Relaxed surfaces of HSc10C5Sb4F (P-3m1)

Miller indices refer to the conventional cell with roughly a = 3.4 Å, c = 68.6 Å. A slab's termination, or an adsorbate's site, needn't be the most stable one. Unless it was free, the lattice is the bulk crystal's, which may come from another functional.

A (0001) slab (10 C, 2 F, 2 H, 8 Sb and 20 Sc atoms), relaxed in r2SCAN:
42
Lattice="3.4043 0 0 -1.7022 2.9482 0 0 0 81.9692" pbc="T T F"
F 1.702 0.983 7.439
Sc 0 1.965 8.518
C 0 0 9.778
Sc 1.702 0.983 10.961
Sb 0 1.965 13.314
Sc 1.702 0.983 15.671
C 0 0 16.869
Sc 0 1.965 18.067
Sb 1.702 0.983 20.427
Sc 0 1.965 22.79
C 0 0 23.986
Sc 1.702 0.983 25.185
Sb 0 1.965 27.546
Sc 1.702 0.983 29.91
C 0 0 31.105
Sc 0 1.965 32.305
Sb 1.702 0.983 34.672
Sc 0 1.965 37.078
C 0 0 38.226
Sc 1.702 0.983 39.508
H 0 1.965 40.361
H 1.702 0.983 41.608
Sc 0 1.965 42.461
C 0 0 43.743
Sc 1.702 0.983 44.891
Sb 0 1.965 47.297
Sc 1.702 0.983 49.664
C 0 0 50.864
Sc 0 1.965 52.06
Sb 1.702 0.983 54.424
Sc 0 1.965 56.784
C 0 0 57.983
Sc 1.702 0.983 59.18
Sb 0 1.965 61.542
Sc 1.702 0.983 63.902
C 0 0 65.101
Sc 0 1.965 66.298
Sb 1.702 0.983 68.655
Sc 0 1.965 71.008
C 0 0 72.191
Sc 1.702 0.983 73.452
F 0 1.965 74.531

A (10-11) slab (40 C, 8 F, 8 H, 32 Sb and 80 Sc atoms), relaxed in r2SCAN with the first 92 atoms held:
168
Lattice="3.4043 0 0 1.7022 68.6925 0 0 0 30.0671" pbc="T T F"
Sc 1.702 17.99 11.888
Sb 3.404 40.722 11.881
C 1.702 65.681 11.97
Sc 1.702 22.715 12.091
Sc 3.404 45.471 12.085
C 3.404 2.505 12.207
Sb 1.702 27.464 12.295
Sc 3.404 50.196 12.288
C 3.404 9.629 12.513
Sc 1.702 32.26 12.501
Sb 3.404 54.953 12.492
F 1.702 34.851 12.612
Sc 3.404 59.712 12.697
C 3.404 16.752 12.819
Sc 1.702 38.326 12.762
Sc 3.404 64.494 12.902
Sc 1.702 43.037 12.964
H 3.404 67.773 13.043
Sc 1.702 1.18 13.133
C 3.404 23.869 13.124
Sb 1.702 47.791 13.168
Sb 1.702 6.018 13.341
C 3.404 30.956 13.429
Sc 1.702 52.545 13.373
Sc 1.702 10.78 13.546
Sc 1.702 57.279 13.576
Sc 1.702 15.515 13.749
C 3.404 37.104 13.693
Sb 1.702 62.042 13.781
Sb 1.702 20.268 13.953
C 3.404 44.191 13.997
Sc 1.702 66.88 13.988
H 3.404 0.287 14.079
Sc 3.404 3.566 14.219
Sc 1.702 25.023 14.158
C 3.404 51.308 14.303
Sc 3.404 8.347 14.425
Sc 1.702 29.734 14.36
F 1.702 33.208 14.509
Sb 3.404 13.107 14.629
Sc 1.702 35.799 14.62
C 3.404 58.43 14.609
Sc 3.404 17.864 14.834
Sb 1.702 40.596 14.827
C 3.404 65.555 14.915
Sc 3.404 22.588 15.037
Sc 1.702 45.345 15.031
C 1.702 2.379 15.152
Sb 3.404 27.337 15.241
Sc 1.702 50.069 15.233
Sc 3.404 32.134 15.447
Sb 1.702 54.826 15.438
C 1.702 9.503 15.458
F 3.404 34.725 15.558
Sc 1.702 59.586 15.642
Sc 3.404 38.199 15.707
C 1.702 16.625 15.764
Sc 1.702 64.368 15.848
Sc 3.404 42.91 15.91
H 1.702 67.646 15.989
Sc 3.404 1.053 16.079
C 1.702 23.742 16.07
Sb 3.404 47.665 16.114
Sb 3.404 5.891 16.287
Sc 3.404 52.419 16.318
C 1.702 30.829 16.374
Sc 3.404 10.654 16.491
Sc 3.404 57.153 16.521
C 1.702 36.978 16.638
Sc 3.404 15.388 16.695
Sb 3.404 61.915 16.726
Sb 3.404 20.142 16.899
C 1.702 44.065 16.943
Sc 3.404 66.754 16.934
H 1.702 0.161 17.024
Sc 3.404 24.896 17.103
Sc 1.702 3.439 17.165
C 1.702 51.181 17.249
Sc 3.404 29.608 17.305
Sc 1.702 8.221 17.37
F 3.404 33.082 17.455
Sb 1.702 12.98 17.575
Sc 3.404 35.673 17.566
C 1.702 58.304 17.555
Sc 1.702 17.737 17.779
Sb 3.404 40.469 17.772
C 1.702 65.428 17.861
Sc 1.702 22.462 17.982
Sc 3.404 45.218 17.976
C 3.404 2.252 18.098
Sb 1.702 27.211 18.186
Sc 3.404 49.943 18.179
Sb 1.702 6.19 7.408
Sb 1.702 20.573 7.955
Sc 3.404 3.819 8.463
Sc 3.404 8.466 8.631
F 1.702 33.024 8.619
Sb 1.702 40.835 8.872
Sc 3.404 18.218 9.021
Sc 3.404 22.802 9.231
C 1.702 2.682 9.348
Sb 1.702 55.082 9.49
C 1.702 9.549 9.601
Sc 3.404 32.28 9.636
C 1.702 17.054 9.9
Sc 3.404 38.459 9.919
H 1.702 67.839 9.979
Sc 3.404 43.132 10.116
Sc 3.404 1.326 10.232
C 1.702 23.891 10.225
Sb 3.404 6.105 10.416
Sc 3.404 10.842 10.521
Sc 3.404 52.691 10.53
Sc 3.404 15.691 10.72
C 1.702 31.093 10.651
Sc 3.404 57.377 10.731
C 1.702 37.293 10.81
Sb 3.404 20.411 11.019
C 1.702 44.215 11.1
Sc 3.404 66.943 11.137
H 1.702 0.376 11.156
Sb 1.702 13.244 11.233
Sc 3.404 25.128 11.188
F 3.404 33.627 11.188
Sc 1.702 3.704 11.319
Sc 3.404 29.854 11.433
C 1.702 51.527 11.416
Sc 1.702 8.449 11.514
Sc 3.404 35.954 11.701
C 1.702 58.459 11.715
C 3.404 9.474 18.352
Sc 1.702 31.979 18.366
Sc 1.702 38.08 18.634
Sc 3.404 59.484 18.553
C 3.404 16.406 18.651
Sc 3.404 64.229 18.748
Sb 3.404 54.69 18.834
Sc 1.702 0.99 18.93
F 1.702 34.306 18.879
Sc 1.702 42.805 18.879
H 3.404 67.557 18.911
C 3.404 23.718 18.968
Sb 1.702 47.522 19.048
Sc 1.702 10.556 19.336
C 3.404 30.64 19.257
Sc 1.702 52.242 19.347
C 3.404 36.84 19.416
Sc 1.702 15.242 19.538
Sc 1.702 57.091 19.546
Sb 1.702 61.828 19.651
C 3.404 44.042 19.842
Sc 1.702 66.607 19.835
Sc 1.702 24.801 19.951
H 3.404 0.095 20.088
Sc 1.702 29.475 20.148
C 3.404 50.88 20.167
Sc 1.702 35.653 20.432
C 3.404 58.385 20.466
Sb 3.404 12.851 20.578
C 3.404 65.251 20.72
Sc 1.702 45.131 20.836
Sc 1.702 49.716 21.046
Sb 3.404 27.099 21.195
F 3.404 34.91 21.448
Sc 1.702 59.468 21.436
Sc 1.702 64.115 21.604
Sb 3.404 47.36 22.112
Sb 3.404 61.743 22.659

A (10-10) slab (40 C, 8 F, 8 H, 32 Sb and 80 Sc atoms), relaxed in r2SCAN with the first 94 atoms held:
168
Lattice="3.4043 0 0 0 68.6292 0 0 0 30.624" pbc="T T F"
C 0 2.761 12.364
C 0 9.892 12.364
C 0 17.02 12.364
C 0 24.144 12.364
C 0 31.237 12.364
C 0 37.392 12.364
C 0 44.485 12.364
C 0 51.609 12.364
C 0 58.738 12.364
C 0 65.868 12.364
Sc 1.702 1.476 13.346
Sb 1.702 6.319 13.346
Sc 1.702 11.086 13.346
Sc 1.702 15.824 13.346
Sb 1.702 20.583 13.346
Sc 1.702 25.342 13.346
Sc 1.702 30.057 13.346
F 1.702 33.535 13.346
Sc 1.702 36.128 13.346
Sb 1.702 40.929 13.346
Sc 1.702 45.682 13.346
Sc 1.702 50.411 13.346
Sb 1.702 55.173 13.346
Sc 1.702 59.936 13.346
Sc 1.702 64.723 13.346
H 1.702 68.004 13.346
H 0 0.625 14.329
Sc 0 3.907 14.329
Sc 0 8.693 14.329
Sb 0 13.457 14.329
Sc 0 18.218 14.329
Sc 0 22.947 14.329
Sb 0 27.7 14.329
Sc 0 32.501 14.329
F 0 35.095 14.329
Sc 0 38.572 14.329
Sc 0 43.288 14.329
Sb 0 48.047 14.329
Sc 0 52.805 14.329
Sc 0 57.543 14.329
Sb 0 62.31 14.329
Sc 0 67.153 14.329
C 1.702 2.761 15.312
C 1.702 9.892 15.312
C 1.702 17.02 15.312
C 1.702 24.144 15.312
C 1.702 31.237 15.312
C 1.702 37.392 15.312
C 1.702 44.485 15.312
C 1.702 51.609 15.312
C 1.702 58.738 15.312
C 1.702 65.868 15.312
Sc 0 1.476 16.295
Sb 0 6.319 16.295
Sc 0 11.086 16.295
Sc 0 15.824 16.295
Sb 0 20.583 16.295
Sc 0 25.342 16.295
Sc 0 30.057 16.295
F 0 33.535 16.295
Sc 0 36.128 16.295
Sb 0 40.929 16.295
Sc 0 45.682 16.295
Sc 0 50.411 16.295
Sb 0 55.173 16.295
Sc 0 59.936 16.295
Sc 0 64.723 16.295
H 0 68.004 16.295
H 1.702 0.625 17.277
Sc 1.702 3.907 17.277
Sc 1.702 8.693 17.277
Sb 1.702 13.457 17.277
Sc 1.702 18.218 17.277
Sc 1.702 22.947 17.277
Sb 1.702 27.7 17.277
Sc 1.702 32.501 17.277
F 1.702 35.095 17.277
Sc 1.702 38.572 17.277
Sc 1.702 43.288 17.277
Sb 1.702 48.047 17.277
Sc 1.702 52.805 17.277
Sc 1.702 57.543 17.277
Sb 1.702 62.31 17.277
Sc 1.702 67.153 17.277
C 0 2.761 18.26
C 0 9.892 18.26
C 0 17.02 18.26
C 0 24.144 18.26
C 0 31.237 18.26
C 0 37.392 18.26
C 0 44.485 18.26
C 0 51.609 18.26
C 0 58.738 18.26
C 0 65.868 18.26
Sb 1.702 20.572 7.323
Sb 1.702 6.236 7.412
F 1.702 33.522 7.821
Sc 0 8.561 8.536
Sc 0 18.31 8.522
Sc 0 22.837 8.521
Sc 0 3.913 8.568
Sc 0 32.638 8.716
C 1.702 2.814 9.5
C 1.702 9.685 9.459
C 1.702 17.19 9.46
C 1.702 23.955 9.458
C 1.702 31.336 9.574
Sc 0 11.017 10.322
Sc 0 15.872 10.324
Sc 0 25.273 10.324
Sc 0 30.073 10.336
H 0 67.939 10.282
Sc 0 1.497 10.441
Sb 0 6.281 10.423
Sb 0 20.577 10.434
Sb 0 40.925 10.362
Sb 0 55.173 10.38
F 0 33.683 10.53
Sb 1.702 13.443 10.94
Sb 1.702 27.658 11.017
H 1.702 0.588 11.406
Sc 1.702 3.92 11.426
Sc 1.702 8.67 11.417
Sc 1.702 18.226 11.408
Sc 1.702 22.931 11.411
Sc 1.702 32.451 11.43
Sc 1.702 38.55 11.462
Sc 1.702 43.316 11.459
Sc 1.702 52.778 11.462
Sc 1.702 57.569 11.462
Sc 1.702 67.093 11.477
Sc 1.702 1.536 19.147
Sc 1.702 11.06 19.162
Sc 1.702 15.851 19.162
Sc 1.702 25.313 19.165
Sc 1.702 30.08 19.162
Sc 1.702 36.178 19.194
Sc 1.702 45.698 19.213
Sc 1.702 50.403 19.216
Sc 1.702 59.96 19.207
Sc 1.702 64.71 19.198
H 1.702 68.041 19.218
Sb 1.702 40.971 19.607
Sb 1.702 55.186 19.684
F 0 34.946 20.094
Sb 0 13.456 20.244
Sb 0 48.052 20.19
Sb 0 62.348 20.201
Sc 0 67.132 20.183
H 0 0.691 20.342
Sb 0 27.704 20.262
Sc 0 38.556 20.288
Sc 0 43.356 20.3
Sc 0 52.757 20.3
Sc 0 57.613 20.302
C 1.702 37.293 21.05
C 1.702 65.815 21.124
C 1.702 44.674 21.166
C 1.702 51.439 21.164
C 1.702 58.944 21.165
Sc 0 35.991 21.908
Sc 0 45.793 22.103
Sc 0 50.319 22.102
Sc 0 60.068 22.088
Sc 0 64.717 22.056
F 1.702 35.107 22.803
Sb 1.702 62.393 23.212
Sb 1.702 48.057 23.301
